Relaxed structures from a DFT study of the reaction Zr-O + HCl → Zr-Cl + H-O of one molecule with one Zr-O bond in amorphous ZrO2

They can include metastable forms, forms that only their symmetry keeps from distorting, and reference structures, such as a clean host or a free molecule. Many lattices were held, and may come from another functional. Learned potentials proposed many of the starting structures, and made any amorphous part.

A cell of the film after the reaction (1 Cl, 1 H, 72 O and 36 Zr atoms), relaxed in r2SCAN+rVV10:
110
Lattice="10.8604 0.1515 -0.11 0.1508 10.7587 0.045 -0.1126 0.0447 11.4632" pbc="T T T"
O 4.839 6.189 0.016
O 10.185 8.73 0.167
Zr 8.166 9.139 0.233
Cl 2.503 2.913 0.314
O 10.295 3.02 0.368
O 0.213 0.459 0.493
Zr 10.542 5.066 0.48
Zr 6.962 5.659 0.527
H 2.388 4.824 0.912
Zr 3.438 7.408 0.903
O 6.104 3.714 1.117
O 1.87 5.63 1.128
O 6.704 10.3 1.064
O 7.733 7.482 1.253
Zr 4.688 10.496 1.315
O 1.74 8.764 1.615
O 8.624 4.832 1.767
O 9.038 10.185 1.834
Zr 0.808 1.753 1.913
O 10.491 6.707 1.926
O 2.739 0.656 2.062
Zr 10.588 8.844 2.338
O 4.382 8.745 2.449
O 0.363 3.916 2.511
O 6.192 5.976 2.63
O 5.367 1.019 2.818
Zr 7.398 0.319 2.897
O 3.202 6.755 2.939
O 10.069 1.642 2.961
O 7.591 2.396 3.022
Zr 8.487 6.481 3.097
Zr 6.061 3.834 3.201
Zr 1.309 5.782 3.224
Zr 9.357 3.515 3.413
O 4.134 3.497 3.49
O 9.173 8.296 3.644
Zr 3.612 1.57 3.708
Zr 2.526 8.882 3.656
O 0.769 10.133 3.739
O 6.63 9.383 3.795
Zr 5.353 7.53 4.043
O 0.953 7.61 4.025
O 1.618 2.148 4.073
O 7.792 4.7 4.191
O 10.135 5.576 4.264
O 3.631 10.384 4.581
O 8.75 10.793 4.688
O 7.309 7.039 4.764
Zr 10.515 0.777 4.915
O 1.829 5.132 5.127
O 3.554 7.933 5.243
O 9.739 2.763 5.276
O 5.1 5.913 5.314
Zr 7.995 8.945 5.325
O 6.161 3.413 5.473
O 3.674 1.847 5.811
Zr 2.041 3.177 5.871
Zr 6.984 5.302 6.014
Zr 10.692 6.187 6.14
O 9.703 7.918 6.211
O 5.902 8.707 6.156
Zr 4.585 10.259 6.347
Zr 3.391 6.283 6.532
O 5.93 0.83 6.623
O 0.8 1.631 6.583
O 10.771 10.283 6.738
O 3.556 4.178 6.905
O 9.065 4.926 6.862
Zr 5.138 2.787 7.037
O 1.502 6.878 7.123
O 7.981 9.633 7.281
Zr 9.953 3.097 7.368
O 0.852 4.166 7.396
O 7.547 6.811 7.42
O 3.065 10.233 7.659
O 8.73 1.534 7.778
O 6.171 4.587 7.834
O 4.674 7.057 7.989
Zr 9.815 8.948 8.068
Zr 1.077 0.278 8.17
Zr 6.429 8.196 8.287
Zr 7.21 0.504 8.454
O 2.939 1.905 8.479
O 10.031 6.882 8.583
O 5.472 9.979 8.62
O 5.674 1.837 8.877
O 2.879 5.564 8.93
Zr 8.299 5.51 9.004
O 0.869 8.759 8.972
O 0.412 2.163 9.104
O 9.119 3.681 9.203
Zr 1.205 6.694 9.236
Zr 2.171 3.614 9.278
Zr 3.875 0.296 9.52
Zr 4.95 5.551 9.455
O 10.326 10.7 9.485
O 7.916 9.33 9.631
O 4.257 3.71 9.924
O 6.647 6.874 9.867
O 1.979 0.075 10.063
O 0.683 4.934 10.239
Zr 9.73 1.826 10.315
O 6.747 4.486 10.283
O 7.686 1.431 10.447
Zr 5.95 2.675 10.819
O 1.972 7.61 10.848
O 8.855 5.894 10.928
Zr 0.924 9.488 11.035
O 4.596 1.179 11.211
O 4.016 9.305 11.293

A cell of the film after the gas was taken out (72 O and 36 Zr atoms), relaxed in r2SCAN+rVV10:
108
Lattice="10.8604 0.1515 -0.11 0.1508 10.7587 0.045 -0.1126 0.0447 11.4632" pbc="T T T"
O 4.889 6.175 0.073
O 10.771 3.087 0.245
O 10.368 8.78 0.201
Zr 8.303 9.047 0.193
O 0.18 0.436 0.421
Zr 10.74 5.13 0.504
Zr 7.019 5.648 0.518
O 6.681 10.147 0.961
O 6.176 3.721 1.1
Zr 3.342 7.061 1.065
O 1.874 5.613 1.264
O 7.824 7.436 1.269
Zr 4.706 10.426 1.282
O 1.815 8.674 1.706
O 8.656 4.795 1.776
O 9.024 10.141 1.822
O 2.722 0.848 1.884
Zr 0.8 1.766 1.901
O 10.472 6.699 1.988
O 4.372 8.649 2.414
Zr 10.599 8.818 2.351
O 0.352 3.89 2.549
O 6.2 5.966 2.649
O 5.344 0.933 2.768
Zr 7.376 0.247 2.871
O 10.049 1.609 2.874
O 7.57 2.332 3.022
Zr 8.51 6.451 3.134
O 3.236 6.678 3.142
Zr 6.082 3.811 3.192
O 4.136 3.498 3.323
Zr 1.29 5.747 3.273
Zr 9.335 3.484 3.408
Zr 3.596 1.608 3.62
O 9.153 8.285 3.66
Zr 2.533 8.809 3.72
O 0.794 10.123 3.681
O 6.585 9.342 3.819
O 1.57 2.105 4.01
Zr 5.362 7.452 4.028
O 0.941 7.595 4.084
O 7.783 4.657 4.224
O 10.138 5.55 4.315
O 3.558 10.427 4.512
O 8.741 10.775 4.654
O 7.296 6.996 4.806
Zr 10.528 0.733 4.87
O 9.81 2.746 5.22
O 1.86 5.159 5.178
Zr 7.977 8.931 5.349
O 6.033 3.406 5.421
O 5.041 5.923 5.386
O 3.604 8.045 5.365
O 3.578 1.969 5.682
Zr 1.93 3.177 5.795
Zr 6.933 5.246 6.068
Zr 10.683 6.184 6.194
O 9.63 7.91 6.248
O 5.967 8.688 6.256
Zr 4.474 10.064 6.267
O 0.757 1.631 6.572
Zr 3.386 6.272 6.647
O 10.857 10.236 6.638
O 5.667 0.717 6.681
O 9.017 4.888 6.891
Zr 5.044 2.712 7.005
O 3.374 4.102 7.041
O 1.486 6.988 7.13
O 8.095 2.008 7.342
O 0.738 4.217 7.329
O 7.994 9.731 7.281
Zr 9.849 3.038 7.356
O 7.516 6.733 7.503
O 3.108 10.166 7.734
O 5.937 4.567 7.795
Zr 1.085 0.32 8.141
O 4.716 7.142 8.065
Zr 9.804 8.997 8.056
Zr 7.292 0.633 8.424
O 2.982 1.896 8.389
Zr 6.484 8.234 8.355
O 10.091 6.86 8.546
O 2.914 5.699 8.799
O 9.769 0.366 8.893
O 5.622 1.869 8.908
Zr 2.203 3.69 9.038
Zr 8.388 5.526 9.048
O 5.665 9.999 8.976
O 0.461 2.25 9.052
O 9.154 3.643 9.243
Zr 1.222 6.777 9.249
O 0.756 8.932 9.188
Zr 3.903 0.354 9.52
Zr 4.959 5.583 9.486
O 8.214 9.1 9.601
O 1.879 0.282 10.031
O 6.686 6.881 9.955
O 4.078 3.782 10.056
O 6.74 4.494 10.233
O 0.864 4.968 10.22
O 7.734 1.524 10.444
Zr 9.825 1.854 10.35
Zr 5.935 2.684 10.819
O 8.98 5.88 10.939
O 2.056 7.519 10.887
Zr 1.329 9.504 11.2
O 3.631 9.543 11.24
O 4.569 1.237 11.259

A cell of the film with the gas or its products, at a minimum along the reaction's path (1 Cl, 1 H, 72 O and 36 Zr atoms), relaxed in r2SCAN+rVV10:
110
Lattice="10.8604 0.1515 -0.11 0.1508 10.7587 0.045 -0.1126 0.0447 11.4632" pbc="T T T"
O 4.909 6.335 0.01
O 1.871 2.733 0.056
O 10.159 8.809 0.205
Zr 8.15 9.25 0.305
O 0.141 0.549 0.417
O 10.015 3.061 0.395
Zr 10.331 5.069 0.447
Zr 6.922 5.761 0.56
Zr 3.597 7.687 0.779
O 6.145 3.798 1.212
O 6.726 10.465 1.151
O 7.716 7.581 1.32
Cl 3.159 4.391 1.434
Zr 4.72 10.694 1.399
Zr 0.932 1.912 1.648
O 1.772 9.065 1.58
O 8.596 4.934 1.804
O 10.65 6.743 1.835
O 9.079 10.29 1.899
O 2.796 0.921 2.073
H 3.944 5.146 2.135
Zr 10.637 8.937 2.341
O 0.405 4.03 2.368
O 4.444 8.854 2.467
O 2.954 6.882 2.586
O 6.165 6.072 2.692
O 5.408 1.134 2.905
Zr 7.452 0.407 2.961
O 10.295 1.765 2.98
O 7.72 2.454 3.053
Zr 8.535 6.559 3.124
Zr 1.307 5.802 3.224
Zr 6.208 3.877 3.298
Zr 9.477 3.565 3.41
O 9.241 8.359 3.643
Zr 2.542 8.952 3.617
Zr 3.618 1.693 3.826
O 4.353 3.552 3.824
O 6.719 9.464 3.846
O 0.825 10.169 3.801
O 0.985 7.665 4.001
Zr 5.491 7.697 4.088
O 1.738 2.417 4.225
O 7.881 4.801 4.211
O 10.227 5.615 4.241
O 3.662 10.456 4.604
O 8.844 10.856 4.731
O 7.417 7.141 4.794
Zr 10.608 0.887 4.896
O 1.917 5.246 5.144
O 3.604 7.892 5.061
O 9.714 2.812 5.285
O 5.228 6.023 5.332
Zr 8.089 9.028 5.394
O 6.386 3.479 5.583
O 3.772 1.867 5.957
Zr 2.132 3.291 6.044
Zr 7.077 5.404 6.046
Zr 10.799 6.202 6.166
O 9.786 7.969 6.18
O 5.916 8.812 6.157
Zr 4.645 10.44 6.401
Zr 3.466 6.361 6.451
O 0.82 1.735 6.613
O 6.077 0.927 6.656
O 10.907 10.327 6.732
O 3.719 4.321 6.91
O 9.071 5.017 6.855
Zr 5.273 2.874 7.071
O 1.591 6.911 7.186
O 0.773 4.3 7.315
Zr 9.95 3.182 7.369
O 7.567 6.939 7.434
O 8.08 9.642 7.404
O 3.08 10.369 7.661
O 8.762 1.615 7.916
O 6.262 4.683 7.91
O 4.614 7.098 8.023
Zr 9.995 8.974 7.981
Zr 1.115 0.399 8.197
Zr 6.39 8.265 8.331
Zr 7.225 0.542 8.531
O 5.429 10.084 8.544
O 2.914 2.017 8.579
O 10.099 6.895 8.559
O 5.678 1.913 8.937
Zr 8.255 5.596 8.999
O 0.965 8.75 9.044
O 0.381 2.239 9.1
O 9.139 3.812 9.22
O 2.861 5.482 9.17
Zr 1.251 6.681 9.299
O 10.319 10.691 9.448
Zr 3.892 0.413 9.549
Zr 4.931 5.538 9.464
Zr 2.163 3.523 9.796
O 6.605 6.901 9.827
O 7.621 9.465 9.799
O 2.002 0.108 10.092
O 4.278 3.734 10.191
Zr 9.692 1.878 10.279
O 6.749 4.535 10.349
O 7.677 1.459 10.492
O 0.648 5.053 10.45
Zr 5.99 2.737 10.929
O 8.744 6.051 10.937
O 1.931 7.573 11.017
Zr 0.884 9.554 11.035
O 4.547 1.311 11.281
O 4.132 9.465 11.29

A cell of the film after the reaction (1 Cl, 1 H, 72 O and 36 Zr atoms), relaxed in r2SCAN+rVV10:
110
Lattice="10.8604 0.1515 -0.11 0.1508 10.7587 0.045 -0.1126 0.0447 11.4632" pbc="T T T"
O 4.97 6.326 0.021
O 1.981 2.699 0.105
O 10.219 8.754 0.196
Zr 8.207 9.229 0.264
O 0.175 0.51 0.447
O 10.088 3.041 0.358
Zr 10.423 5.056 0.466
Zr 6.987 5.737 0.518
Zr 3.619 7.611 0.836
O 6.203 3.773 1.139
Cl 2.374 5.271 1.068
O 6.711 10.374 1.114
O 7.789 7.569 1.272
Zr 4.705 10.66 1.369
Zr 0.934 1.907 1.637
O 1.809 8.931 1.635
O 8.64 4.866 1.798
O 10.559 6.699 1.919
O 9.083 10.223 1.885
O 2.753 0.846 2.14
Zr 10.66 8.833 2.326
O 0.346 3.964 2.416
O 4.331 8.867 2.504
O 6.335 6.023 2.646
O 5.413 1.169 2.846
Zr 7.415 0.342 2.918
H 3.991 5.605 2.925
O 7.763 2.392 2.998
O 3.707 6.547 2.967
O 10.371 1.718 3.052
Zr 8.544 6.513 3.1
Zr 6.276 3.861 3.184
Zr 1.281 5.687 3.336
Zr 9.49 3.501 3.43
O 4.322 3.728 3.406
O 9.287 8.307 3.682
Zr 2.539 9.175 3.68
Zr 3.637 1.87 3.757
O 1.192 7.607 3.835
O 6.665 9.414 3.811
O 0.751 10.113 3.891
Zr 5.412 7.625 4.04
O 1.834 2.691 4.191
O 7.925 4.75 4.222
O 10.287 5.579 4.311
O 3.652 10.629 4.601
O 8.744 10.818 4.714
O 7.379 7.095 4.759
Zr 10.467 0.808 4.976
O 1.953 5.306 5.232
O 3.579 8.089 5.158
O 9.634 2.743 5.325
O 5.174 6.055 5.355
Zr 8.058 8.96 5.374
O 6.239 3.506 5.473
O 3.784 2.016 5.856
Zr 7.053 5.385 6.004
Zr 2.131 3.311 6.105
O 9.772 7.984 6.243
O 5.905 8.785 6.169
Zr 10.75 6.218 6.26
Zr 4.653 10.398 6.33
Zr 3.44 6.44 6.455
O 6.006 0.936 6.647
O 0.828 1.696 6.571
O 10.776 10.337 6.802
O 9.035 4.994 6.869
O 3.702 4.392 6.987
Zr 5.23 2.922 7.062
O 0.729 4.294 7.334
O 1.576 6.9 7.252
O 8.002 9.689 7.301
Zr 9.944 3.163 7.373
O 7.561 6.933 7.398
O 3.109 10.413 7.616
O 8.774 1.557 7.892
O 6.264 4.675 7.866
O 4.6 7.103 8.055
Zr 9.816 8.97 8.137
Zr 1.073 0.353 8.171
Zr 6.383 8.241 8.303
Zr 7.21 0.54 8.476
O 2.929 2.095 8.507
O 10.048 6.894 8.576
O 5.479 10.071 8.637
O 5.683 1.937 8.905
Zr 8.254 5.563 8.982
O 0.885 8.76 9.017
O 0.385 2.201 9.095
O 9.076 3.734 9.192
O 2.852 5.502 9.286
Zr 1.236 6.696 9.321
Zr 3.897 0.502 9.448
Zr 4.923 5.535 9.478
O 10.349 10.707 9.5
O 7.935 9.332 9.65
Zr 2.15 3.541 9.843
O 6.638 6.89 9.815
O 2.049 0.095 10.049
O 4.277 3.725 10.213
Zr 9.678 1.854 10.265
O 6.743 4.518 10.295
O 0.531 4.981 10.284
O 7.664 1.372 10.474
Zr 5.987 2.718 10.896
O 8.785 5.964 10.932
O 2.006 7.683 10.934
Zr 0.933 9.556 11.024
O 4.553 1.264 11.246
O 4.155 9.352 11.364

A cell of the film with the gas or its products, at a minimum along the reaction's path (1 Cl, 1 H, 72 O and 36 Zr atoms), relaxed in r2SCAN+rVV10:
110
Lattice="10.782 -0.2417 0.271 -0.2384 11.3992 0.0377 0.2715 0.0354 10.8581" pbc="T T T"
Zr 9.69 2.445 0.281
O 2.528 5.799 0.267
Zr 7.673 9.18 0.316
Zr 0.283 10.772 0.519
Zr 3.843 1.082 0.589
O 3.17 3.046 0.567
O 10.114 6.151 0.636
O 5.648 4.739 1.038
O 7.89 7.194 0.957
O 5.574 8.163 1.004
O 5.606 2.122 1.098
Zr 0.74 5.078 1.1
O 9.677 9.082 1.129
O 6.359 10.736 1.229
Zr 2.666 7.65 1.375
O 1.575 9.377 1.36
Zr 6.302 6.383 2.028
O 9.258 1.066 2.096
Zr 7.185 1.151 2.055
O 10.105 3.541 2.063
O 0.923 6.901 2.134
O 3.767 11.055 2.104
O 1.112 0.317 2.189
Zr 3.953 4.076 2.238
O 3.968 6.281 2.341
Zr 9.718 7.371 2.398
O 1.972 4.444 2.791
O 8.141 5.824 2.917
Zr 5.243 9.886 2.862
O 3.429 8.628 3.111
Cl 7.878 9.347 3.062
O 7.174 2.895 3.277
Zr 1.894 10.207 3.274
O 4.212 2.539 3.423
O 0.084 9.017 3.448
O 6.394 0.246 3.717
Zr 8.786 4.069 3.741
O 5.846 7.543 3.688
Zr 10.528 0.913 3.833
O 5.167 4.891 3.955
O 1.513 2.08 4.113
Zr 3.947 6.758 4.363
O 10.396 5.271 4.533
O 9.952 2.627 4.704
Zr 1.146 4.101 4.679
O 3.216 10.913 4.742
Zr 5.593 3.024 4.783
O 8.805 7.463 4.838
O 0.681 11.078 4.826
O 8.939 11.168 4.906
O 5.771 9.624 5.114
O 2.499 5.788 5.393
Zr 6.904 7.78 5.447
Zr 9.953 9.299 5.451
Zr 7.314 -0.032 5.68
Zr 2.344 1.167 5.734
O 8.089 4.416 5.692
O 3.223 8.277 5.716
O 7.181 1.952 5.826
O 4.363 1.665 6.007
O 2.151 3.248 6.199
O 5.186 6.657 6.193
Zr 4.143 10.012 6.331
Zr 9.537 5.911 6.366
O 10.723 7.645 6.482
O 7.85 9.378 6.515
O 5.429 3.833 6.743
O 10.483 4.026 6.887
O 7.652 6.716 7.028
O 0.922 1.352 7.238
Zr 8.484 2.869 7.241
Zr 3.02 6.849 7.257
O 5.738 11.246 7.349
O 10.206 9.931 7.425
H 8.009 9.234 7.465
O 2.83 11.089 7.482
O 8.558 0.562 7.559
Zr 6.166 5.433 7.752
Zr 4.856 2.115 7.921
Zr 1.018 3.377 7.96
O 4.311 8.841 8.072
O 2.13 5.181 8.153
O 7.906 4.462 8.432
O 1.85 8.086 8.362
O 10.088 6.172 8.46
Zr 10.639 8.203 8.471
Zr 10.342 0.156 8.649
O 6.896 2.195 8.558
O 3.031 2.679 8.652
O 4.379 6.243 8.708
O 9.875 2.385 8.871
Zr 7.117 0.165 9.135
Zr 2.694 9.911 9.134
O 5.239 3.916 9.274
O 0.616 10.102 9.365
O 6.529 9.507 9.541
O 6.733 6.432 9.649
O 8.958 8.173 9.601
O 5.136 0.792 9.711
Zr 3.32 4.487 9.685
Zr 5.326 7.952 9.748
Zr 8.802 6.08 10.012
O 8.633 10.806 10.004
O 0.914 3.913 10.203
O 0.264 1.109 10.296
Zr 6.826 3.376 10.491
O 3.552 8.552 10.501
O 2.501 11.336 10.567
O 8.032 1.69 10.841
O 8.59 4.201 10.952

A cell of the film after the reaction (1 Cl, 1 H, 72 O and 36 Zr atoms), relaxed in r2SCAN+rVV10:
110
Lattice="10.782 -0.2417 0.271 -0.2384 11.3992 0.0377 0.2715 0.0354 10.8581" pbc="T T T"
Zr 9.664 2.433 0.261
O 2.519 5.788 0.262
Zr 7.775 9.208 0.363
Zr 0.315 10.749 0.543
Zr 3.81 1.069 0.609
O 3.203 3.034 0.57
O 9.962 6.145 0.713
O 7.609 7.268 0.926
O 5.042 7.723 0.949
O 5.527 4.681 1.029
Zr 0.7 5.115 1.072
O 9.702 9.058 1.214
O 5.582 2.032 1.277
Zr 2.792 7.661 1.343
O 1.618 9.375 1.37
O 6.356 10.569 1.449
O 10.036 3.561 1.985
O 9.283 1.032 2.118
Zr 7.222 1.079 2.13
Zr 6.179 6.286 2.086
O 0.932 6.911 2.099
O 3.728 11.077 2.131
O 1.128 0.31 2.196
Zr 3.867 4.056 2.293
O 3.783 6.163 2.504
Zr 9.775 7.361 2.549
O 1.848 4.352 2.743
O 8.117 5.842 2.877
Zr 5.158 10.002 3.102
O 3.417 8.625 3.151
O 7.229 2.846 3.284
Cl 7.994 9.395 3.276
Zr 1.918 10.192 3.285
O 0.159 8.974 3.505
O 4.149 2.617 3.578
O 5.803 7.658 3.616
Zr 8.793 4.104 3.696
O 6.366 0.316 3.846
Zr 10.562 0.919 3.85
O 5.355 4.926 3.86
O 1.534 2.062 4.138
Zr 3.938 6.828 4.408
O 10.398 5.285 4.52
O 9.995 2.667 4.647
Zr 1.13 4.091 4.683
O 3.353 10.87 4.684
Zr 5.668 3.058 4.788
O 8.867 7.397 4.802
O 0.751 11.058 4.846
O 9.246 -0.138 4.987
O 5.808 9.636 5.204
O 2.523 5.779 5.395
Zr 6.957 7.794 5.355
Zr 9.988 9.308 5.47
O 8.075 4.414 5.621
Zr 2.404 1.191 5.748
Zr 7.361 -0.022 5.764
O 3.195 8.303 5.751
O 7.207 1.96 5.883
O 4.415 1.642 6.045
O 5.228 6.688 6.146
O 2.174 3.247 6.204
Zr 9.498 5.87 6.401
Zr 4.167 10.016 6.386
O 10.672 7.624 6.504
O 7.908 9.357 6.501
O 5.436 3.858 6.719
O 10.511 4.006 6.872
O 7.662 6.783 6.973
O 0.954 1.355 7.247
Zr 8.525 2.882 7.244
Zr 3.003 6.839 7.267
H 8.034 9.152 7.444
O 10.248 9.929 7.434
O 5.763 11.256 7.43
O 2.813 11.084 7.45
O 8.574 0.53 7.606
Zr 6.209 5.473 7.701
Zr 4.919 2.16 7.927
Zr 1.043 3.373 7.974
O 4.309 8.842 8.074
O 8.03 4.569 8.227
O 2.127 5.178 8.169
O 1.815 8.075 8.319
O 10.081 6.167 8.516
Zr 10.613 8.178 8.483
O 6.975 2.248 8.592
Zr 10.385 0.148 8.657
O 3.071 2.695 8.655
O 4.378 6.228 8.676
O 9.89 2.369 8.881
Zr 2.653 9.886 9.108
Zr 7.157 0.182 9.176
O 5.285 3.937 9.26
O 0.592 10.077 9.392
O 6.737 6.433 9.538
O 8.944 8.175 9.638
Zr 3.356 4.5 9.688
O 6.466 9.552 9.747
O 5.225 0.951 9.791
Zr 5.305 7.92 9.769
Zr 8.748 6.069 10.041
O 8.673 10.8 10.024
O 0.889 3.914 10.191
O 0.277 1.1 10.321
O 3.439 8.528 10.394
O 2.524 11.327 10.53
Zr 6.686 3.248 10.61
O 7.981 1.593 10.905
O 8.461 4.131 10.863

A cell of the film with the gas or its products, at a minimum along the reaction's path (1 Cl, 1 H, 72 O and 36 Zr atoms), relaxed in r2SCAN+rVV10:
110
Lattice="10.782 -0.2417 0.271 -0.2384 11.3992 0.0377 0.2715 0.0354 10.8581" pbc="T T T"
O 2.54 5.764 0.265
Zr 7.762 9.104 0.419
O 3.31 3.036 0.582
Zr 0.202 10.737 0.554
Zr 3.73 1.022 0.658
O 9.962 6.195 0.703
O 7.508 7.168 0.88
O 4.954 7.587 0.926
Zr 0.678 5.112 1.01
O 5.55 4.621 1.101
O 5.593 1.815 1.421
Zr 2.77 7.62 1.353
O 1.497 9.318 1.358
O 9.521 9.143 1.527
O 9.906 3.68 1.782
O 6.631 10.303 1.845
O 9.405 1.064 1.973
O 1.221 0.322 2.122
O 0.986 6.828 2.124
O 3.733 10.971 2.08
Zr 7.33 0.955 2.245
Zr 6.162 6.264 2.162
Zr 3.869 4.057 2.342
O 3.805 6.137 2.576
Zr 9.866 7.371 2.623
O 1.843 4.335 2.686
O 8.127 5.912 2.927
O 3.382 8.6 3.155
Zr 5.105 10.011 3.211
O 7.341 2.749 3.322
Zr 1.895 10.138 3.276
O 5.823 7.806 3.583
O 0.316 8.86 3.622
Zr 10.632 0.947 3.689
O 4.158 2.649 3.662
Zr 8.8 4.162 3.66
O 6.281 0.369 3.928
O 5.492 4.912 3.873
O 1.64 2.046 4.083
O 10.303 2.897 4.08
O 8.644 8.111 4.176
O 8.786 10.998 4.33
Zr 3.951 6.891 4.45
Zr 1.172 4.13 4.646
O 10.331 5.436 4.565
O 3.363 10.862 4.673
Zr 5.765 2.991 4.797
O 0.715 11.11 4.764
O 5.799 9.684 5.229
Zr 7.035 7.95 5.321
O 2.54 5.797 5.39
Zr 9.92 9.425 5.381
Zr 2.542 1.194 5.62
O 8.199 4.152 5.618
Zr 7.415 -0.132 5.78
O 3.166 8.339 5.753
O 7.116 1.854 6.036
Cl 9.901 1.32 6.073
O 4.455 1.63 6.052
O 2.16 3.194 6.182
O 5.152 6.746 6.202
O 10.269 7.618 6.423
O 7.986 9.409 6.351
Zr 9.525 5.689 6.52
Zr 4.172 10.027 6.463
O 7.665 6.599 6.622
O 5.517 3.841 6.726
H 0.515 1.359 6.771
O 10.642 3.992 6.851
Zr 3.021 6.863 7.274
Zr 8.392 2.847 7.359
O 10.345 10.001 7.384
O 1.213 1.257 7.473
O 2.814 11.04 7.475
O 5.674 11.236 7.503
Zr 6.198 5.519 7.657
O 8.395 0.276 7.834
Zr 4.965 2.142 7.934
Zr 1.109 3.406 8.008
O 4.26 8.797 8.099
O 8.098 4.67 8.156
O 2.16 5.185 8.174
O 1.712 8.094 8.19
Zr 10.5 8.18 8.389
O 10.125 6.141 8.549
O 3.131 2.73 8.644
Zr 10.266 0.054 8.747
O 6.966 2.233 8.696
O 4.38 6.215 8.7
O 9.9 2.299 8.829
Zr 2.551 9.841 9.112
Zr 7.073 0.099 9.298
O 5.349 3.963 9.282
O 6.786 6.568 9.37
O 0.488 10.002 9.453
Zr 3.423 4.506 9.696
O 8.988 8.135 9.712
Zr 5.259 7.898 9.796
O 5.191 1.036 9.87
O 6.352 9.587 9.978
O 0.907 3.886 10.144
Zr 8.734 6.03 10.051
O 8.691 10.73 10.178
O 0.286 1.081 10.286
O 3.348 8.473 10.379
O 2.476 11.29 10.522
Zr 6.565 3.11 10.732
O 8.348 4.061 10.756
O 7.935 1.496 10.967
Zr 9.882 2.459 11.069

A cell of the film after the reaction (1 Cl, 1 H, 72 O and 36 Zr atoms), relaxed in r2SCAN+rVV10:
110
Lattice="10.782 -0.2417 0.271 -0.2384 11.3992 0.0377 0.2715 0.0354 10.8581" pbc="T T T"
O 2.548 5.73 0.284
Zr 7.748 9.126 0.37
Zr 0.216 10.717 0.541
Zr 3.754 1.024 0.62
O 3.294 3.024 0.563
O 9.951 6.173 0.695
O 7.526 7.196 0.891
O 4.963 7.596 0.908
Zr 0.677 5.103 1.023
O 5.539 4.621 1.07
Zr 2.771 7.608 1.343
O 1.536 9.329 1.313
O 5.591 1.827 1.376
O 9.511 9.164 1.485
O 9.932 3.657 1.839
O 6.636 10.3 1.824
O 3.733 10.971 2.047
O 1.184 0.316 2.125
O 9.356 1.076 2.058
Zr 6.161 6.261 2.137
O 0.969 6.846 2.096
Zr 7.299 0.972 2.226
Zr 3.854 4.06 2.308
O 3.798 6.137 2.554
Zr 9.832 7.38 2.585
O 1.824 4.328 2.705
O 8.114 5.903 2.93
O 3.378 8.591 3.14
Zr 5.1 9.993 3.179
O 7.298 2.785 3.284
Zr 1.901 10.145 3.256
O 4.187 2.642 3.587
Zr 8.8 4.147 3.647
O 5.813 7.79 3.563
O 0.28 8.88 3.564
Zr 10.634 0.935 3.756
O 6.274 0.35 3.902
O 5.459 4.928 3.866
O 1.677 2.031 4.099
O 8.62 8.134 4.149
O 10.246 2.84 4.22
Zr 3.958 6.86 4.434
O 10.34 5.412 4.548
O 8.821 11.098 4.517
Zr 1.164 4.102 4.664
O 3.343 10.842 4.659
Zr 5.74 2.994 4.755
O 0.731 11.059 4.757
O 5.776 9.659 5.203
Zr 7.015 7.933 5.312
O 2.555 5.75 5.396
Zr 9.912 9.398 5.381
O 8.188 4.175 5.602
Zr 2.396 1.155 5.738
O 3.159 8.303 5.734
Zr 7.138 11.247 5.809
O 7.172 1.858 5.946
O 4.356 1.617 6.053
O 2.109 3.155 6.245
O 5.163 6.728 6.182
Cl 10.379 1.318 6.345
O 10.281 7.61 6.406
O 7.958 9.382 6.351
Zr 4.137 10.007 6.417
Zr 9.509 5.696 6.497
O 7.666 6.617 6.642
O 5.503 3.835 6.683
O 10.624 4.036 6.859
Zr 8.454 2.802 7.288
Zr 3.023 6.834 7.259
O 10.344 9.983 7.371
O 2.715 10.943 7.418
O 5.646 11.246 7.468
Zr 6.219 5.492 7.644
O 8.406 0.349 7.701
O 1.38 1.273 7.948
Zr 4.99 2.168 7.892
Zr 1.047 3.44 8.022
O 8.101 4.624 8.129
O 4.256 8.788 8.077
O 2.153 5.18 8.2
O 1.7 8.056 8.17
Zr 10.491 8.177 8.384
O 10.11 6.137 8.538
H 2.071 1.131 8.622
O 7 2.234 8.64
Zr 10.282 0.094 8.671
O 3.193 2.748 8.66
O 4.392 6.204 8.678
O 9.871 2.335 8.881
Zr 2.546 9.773 9.103
Zr 7.087 0.111 9.216
O 5.388 3.976 9.252
O 6.792 6.551 9.369
O 0.494 9.981 9.438
Zr 3.451 4.507 9.69
O 8.98 8.122 9.701
O 5.229 1.06 9.839
Zr 5.27 7.89 9.771
O 6.325 9.604 9.945
Zr 8.737 6.018 10.042
O 8.655 10.718 10.043
O 0.89 3.867 10.168
O 3.341 8.405 10.347
O 2.487 11.331 10.428
O 10.984 0.799 10.611
Zr 6.589 3.105 10.692
O 8.359 4.064 10.783
O 7.946 1.482 10.949
Zr 9.877 2.443 11.095
